Relaxed structures from a DFT study of RhCl(PF3) adsorbed on Al/Rh-terminated RhAl(110)

They can include metastable forms and reference structures, such as a clean host or a free molecule. Learned potentials proposed many of the starting structures, and made any amorphous part.

A slab (Al32ClF3PRh33), relaxed in rev-vdW-DF2 with the first 32 atoms held:
70
Lattice="10.3569 0 0 -3.4523 9.7646 0 0 0 25" pbc="T T F"
Rh 0.863 1.221 6
Al 3.452 1.221 6
Rh 6.042 1.221 6
Al 8.631 1.221 6
Al 0 3.662 6
Rh 2.589 3.662 6
Al 5.178 3.662 6
Rh 7.768 3.662 6
Rh -0.863 6.103 6
Al 1.726 6.103 6
Rh 4.315 6.103 6
Al 6.905 6.103 6
Al -1.726 8.544 6
Rh 0.863 8.544 6
Al 3.452 8.544 6
Rh 6.042 8.544 6
Al 0 0 8.114
Rh 2.589 0 8.114
Al 5.178 0 8.114
Rh 7.768 0 8.114
Rh -0.863 2.441 8.114
Al 1.726 2.441 8.114
Rh 4.315 2.441 8.114
Al 6.905 2.441 8.114
Al -1.726 4.882 8.114
Rh 0.863 4.882 8.114
Al 3.452 4.882 8.114
Rh 6.042 4.882 8.114
Rh -2.589 7.324 8.114
Al 0 7.324 8.114
Rh 2.589 7.324 8.114
Al 5.179 7.324 8.114
Rh 0.877 1.211 10.205
Rh 6.037 1.223 10.184
Rh 2.585 3.664 10.191
Al 5.182 3.669 10.238
Rh 7.777 3.655 10.193
Rh -0.867 6.107 10.184
Al 1.73 6.111 10.234
Rh 4.318 6.101 10.179
Al 6.899 6.097 10.238
Al 3.446 8.538 10.234
Rh 6.038 8.547 10.191
Rh 0.845 8.557 10.194
Al 3.447 1.22 10.267
Al 8.63 1.229 10.258
Al -0.008 3.66 10.258
Al -1.727 8.55 10.267
Rh 4.339 2.47 12.241
Rh 0.861 4.931 12.239
Rh 2.584 7.327 12.24
Rh 7.748 7.292 12.241
Rh 4.269 9.751 12.239
Rh 9.461 2.464 12.287
Rh 6.042 4.883 12.251
Rh -0.832 9.743 12.336
Al 1.735 2.539 12.377
Al 6.905 2.456 12.433
Al 3.468 4.917 12.441
Al 8.617 4.877 12.434
Al 0.014 7.321 12.415
Al 5.151 7.297 12.441
Al 6.816 9.724 12.377
Al 1.734 9.753 12.416
Rh 0.929 1.174 14.161
Cl -0.666 9.622 14.817
F 8.316 1.808 15.448
P -0.501 2.188 15.424
F -0.654 3.767 15.446
F -0.258 2.017 16.983

A slab (Al32ClF3PRh33), relaxed in rev-vdW-DF2 with the first 32 atoms held:
70
Lattice="10.3569 0 0 -3.4523 9.7646 0 0 0 25" pbc="T T F"
Rh 0.863 1.221 6
Al 3.452 1.221 6
Rh 6.042 1.221 6
Al 8.631 1.221 6
Al 0 3.662 6
Rh 2.589 3.662 6
Al 5.178 3.662 6
Rh 7.768 3.662 6
Rh -0.863 6.103 6
Al 1.726 6.103 6
Rh 4.315 6.103 6
Al 6.905 6.103 6
Al -1.726 8.544 6
Rh 0.863 8.544 6
Al 3.452 8.544 6
Rh 6.042 8.544 6
Al 0 0 8.114
Rh 2.589 0 8.114
Al 5.178 0 8.114
Rh 7.768 0 8.114
Rh -0.863 2.441 8.114
Al 1.726 2.441 8.114
Rh 4.315 2.441 8.114
Al 6.905 2.441 8.114
Al -1.726 4.882 8.114
Rh 0.863 4.882 8.114
Al 3.452 4.882 8.114
Rh 6.042 4.882 8.114
Rh -2.589 7.324 8.114
Al 0 7.324 8.114
Rh 2.589 7.324 8.114
Al 5.179 7.324 8.114
Rh 0.858 1.223 10.184
Rh 6.055 1.211 10.205
Al 0.004 3.669 10.238
Rh 2.599 3.655 10.193
Rh 7.763 3.664 10.191
Rh -0.861 6.101 10.179
Al 1.721 6.097 10.238
Rh 4.312 6.107 10.184
Al 6.909 6.111 10.234
Al -1.732 8.538 10.234
Rh 0.859 8.547 10.191
Rh 6.023 8.557 10.194
Al 3.451 1.229 10.258
Al 8.625 1.22 10.268
Al 5.171 3.66 10.258
Al 3.451 8.55 10.267
Rh -0.84 2.471 12.241
Rh 6.039 4.931 12.239
Rh 2.569 7.292 12.241
Rh 7.762 7.327 12.24
Rh -0.91 9.751 12.239
Rh 4.282 2.465 12.288
Rh 0.863 4.883 12.251
Rh 4.346 9.743 12.337
Al 1.726 2.456 12.434
Al 6.913 2.539 12.377
Al -1.71 4.917 12.441
Al 3.438 4.877 12.434
Al -0.028 7.297 12.441
Al 5.192 7.321 12.416
Al 1.637 9.725 12.377
Al -3.445 9.753 12.416
Rh 6.106 1.175 14.161
Cl 4.51 9.623 14.818
P 4.677 2.19 15.425
F 4.524 3.768 15.448
F 3.137 1.811 15.451
F 4.921 2.019 16.984

A slab (Al32ClF3PRh33), relaxed in rev-vdW-DF2 with the first 32 atoms held:
70
Lattice="10.3569 0 0 -3.4523 9.7646 0 0 0 25" pbc="T T F"
Rh 0.863 1.221 6
Al 3.452 1.221 6
Rh 6.042 1.221 6
Al 8.631 1.221 6
Al 0 3.662 6
Rh 2.589 3.662 6
Al 5.178 3.662 6
Rh 7.768 3.662 6
Rh -0.863 6.103 6
Al 1.726 6.103 6
Rh 4.315 6.103 6
Al 6.905 6.103 6
Al -1.726 8.544 6
Rh 0.863 8.544 6
Al 3.452 8.544 6
Rh 6.042 8.544 6
Al 0 0 8.114
Rh 2.589 0 8.114
Al 5.178 0 8.114
Rh 7.768 0 8.114
Rh -0.863 2.441 8.114
Al 1.726 2.441 8.114
Rh 4.315 2.441 8.114
Al 6.905 2.441 8.114
Al -1.726 4.882 8.114
Rh 0.863 4.882 8.114
Al 3.452 4.882 8.114
Rh 6.042 4.882 8.114
Rh -2.589 7.324 8.114
Al 0 7.324 8.114
Rh 2.589 7.324 8.114
Al 5.179 7.324 8.114
Rh 0.867 1.217 10.184
Al 3.458 1.227 10.238
Rh 6.039 1.222 10.179
Al 8.627 1.213 10.234
Rh 2.58 3.668 10.193
Al 5.175 3.655 10.238
Rh 7.772 3.659 10.191
Rh -0.877 6.113 10.205
Rh 4.321 6.101 10.184
Rh 0.867 8.541 10.191
Rh 6.06 8.531 10.194
Al 3.459 8.55 10.234
Al 0.008 3.664 10.258
Al 1.727 6.095 10.258
Al 6.91 6.104 10.267
Al -1.725 8.539 10.267
Rh 2.609 0.032 12.241
Rh 9.497 2.393 12.239
Rh 6.019 4.853 12.241
Rh 2.636 7.337 12.239
Rh 4.321 9.761 12.24
Rh 4.316 2.441 12.251
Rh 0.896 4.859 12.288
Rh 7.738 7.346 12.337
Al 5.206 0.027 12.441
Al 10.343 0.003 12.416
Al 1.74 2.447 12.434
Al 6.889 2.406 12.441
Al 8.623 4.785 12.377
Al 3.452 4.867 12.434
Al 5.172 7.336 12.416
Al 0.09 7.364 12.377
Rh -0.927 6.15 14.161
Cl 7.576 7.47 14.818
P 0.509 5.15 15.429
F 0.685 3.573 15.454
F 2.044 5.55 15.454
F 0.262 5.319 16.987

A slab (Al32ClF3PRh33), relaxed in rev-vdW-DF2 with the first 32 atoms held:
70
Lattice="10.3569 0 0 -3.4523 9.7646 0 0 0 25" pbc="T T F"
Rh 0.863 1.221 6
Al 3.452 1.221 6
Rh 6.042 1.221 6
Al 8.631 1.221 6
Al 0 3.662 6
Rh 2.589 3.662 6
Al 5.178 3.662 6
Rh 7.768 3.662 6
Rh -0.863 6.103 6
Al 1.726 6.103 6
Rh 4.315 6.103 6
Al 6.905 6.103 6
Al -1.726 8.544 6
Rh 0.863 8.544 6
Al 3.452 8.544 6
Rh 6.042 8.544 6
Al 0 0 8.114
Rh 2.589 0 8.114
Al 5.178 0 8.114
Rh 7.768 0 8.114
Rh -0.863 2.441 8.114
Al 1.726 2.441 8.114
Rh 4.315 2.441 8.114
Al 6.905 2.441 8.114
Al -1.726 4.882 8.114
Rh 0.863 4.882 8.114
Al 3.452 4.882 8.114
Rh 6.042 4.882 8.114
Rh -2.589 7.324 8.114
Al 0 7.324 8.114
Rh 2.589 7.324 8.114
Al 5.179 7.324 8.114
Rh 0.882 1.208 10.185
Rh 6.034 1.225 10.185
Al 8.636 1.23 10.222
Al -0.001 3.652 10.225
Rh 2.593 3.656 10.18
Al 5.178 3.664 10.236
Rh 7.766 3.664 10.171
Rh -0.861 6.1 10.178
Al 1.723 6.088 10.241
Al 6.889 6.1 10.22
Rh 0.889 8.523 10.223
Rh 6.041 8.534 10.214
Al 3.462 8.563 10.248
Al 3.45 1.21 10.266
Rh 4.29 6.139 10.255
Al -1.712 8.553 10.26
Rh 7.795 0.048 12.227
Rh -0.86 2.444 12.232
Rh 4.316 2.47 12.247
Rh 0.862 4.845 12.232
Rh 6.084 4.838 12.214
Rh -2.556 7.265 12.2
Rh 2.512 0.057 12.336
Al 10.34 0.041 12.397
Al 5.227 0.072 12.36
Al 1.694 2.457 12.433
Al -1.702 4.826 12.403
Al 3.453 4.851 12.388
Al -0.046 7.251 12.361
Rh 2.617 7.305 12.411
Al 6.927 2.465 12.452
Al 5.144 7.393 12.532
F 5.868 6.936 14.038
Rh 0.818 8.568 14.159
P 2.56 7.392 14.645
Cl 2.493 0.094 14.89
F 2.491 6.029 15.468
F 3.73 8.05 15.491

A slab (Al32ClF3PRh33), relaxed in rev-vdW-DF2 with the first 32 atoms held:
70
Lattice="10.3569 0 0 -3.4523 9.7646 0 0 0 25" pbc="T T F"
Rh 0.863 1.221 6
Al 3.452 1.221 6
Rh 6.042 1.221 6
Al 8.631 1.221 6
Al 0 3.662 6
Rh 2.589 3.662 6
Al 5.178 3.662 6
Rh 7.768 3.662 6
Rh -0.863 6.103 6
Al 1.726 6.103 6
Rh 4.315 6.103 6
Al 6.905 6.103 6
Al -1.726 8.544 6
Rh 0.863 8.544 6
Al 3.452 8.544 6
Rh 6.042 8.544 6
Al 0 0 8.114
Rh 2.589 0 8.114
Al 5.178 0 8.114
Rh 7.768 0 8.114
Rh -0.863 2.441 8.114
Al 1.726 2.441 8.114
Rh 4.315 2.441 8.114
Al 6.905 2.441 8.114
Al -1.726 4.882 8.114
Rh 0.863 4.882 8.114
Al 3.452 4.882 8.114
Rh 6.042 4.882 8.114
Rh -2.589 7.324 8.114
Al 0 7.324 8.114
Rh 2.589 7.324 8.114
Al 5.179 7.324 8.114
Rh 0.867 1.216 10.184
Al 3.458 1.227 10.238
Rh 6.039 1.222 10.179
Al 8.627 1.213 10.234
Rh 2.58 3.668 10.193
Al 5.175 3.655 10.239
Rh 7.772 3.659 10.191
Rh -0.877 6.113 10.205
Rh 4.321 6.101 10.184
Rh 0.867 8.541 10.191
Rh 6.06 8.531 10.195
Al 3.458 8.55 10.234
Al 0.008 3.663 10.257
Al 1.727 6.095 10.257
Al 6.91 6.104 10.268
Al -1.725 8.539 10.268
Rh 2.609 0.031 12.242
Rh 9.497 2.393 12.239
Rh 6.019 4.853 12.242
Rh 2.636 7.337 12.239
Rh 4.321 9.761 12.24
Rh 4.316 2.441 12.251
Rh 0.897 4.859 12.287
Rh 7.737 7.345 12.337
Al 5.206 0.026 12.441
Al 10.343 0.003 12.416
Al 1.741 2.446 12.433
Al 6.889 2.406 12.441
Al 8.623 4.786 12.377
Al 3.453 4.867 12.433
Al 5.171 7.335 12.416
Al 0.089 7.363 12.377
Rh -0.926 6.148 14.162
Cl 7.573 7.463 14.818
F 0.666 3.554 15.44
P 0.51 5.133 15.419
F 2.05 5.514 15.44
F 0.273 5.301 16.979
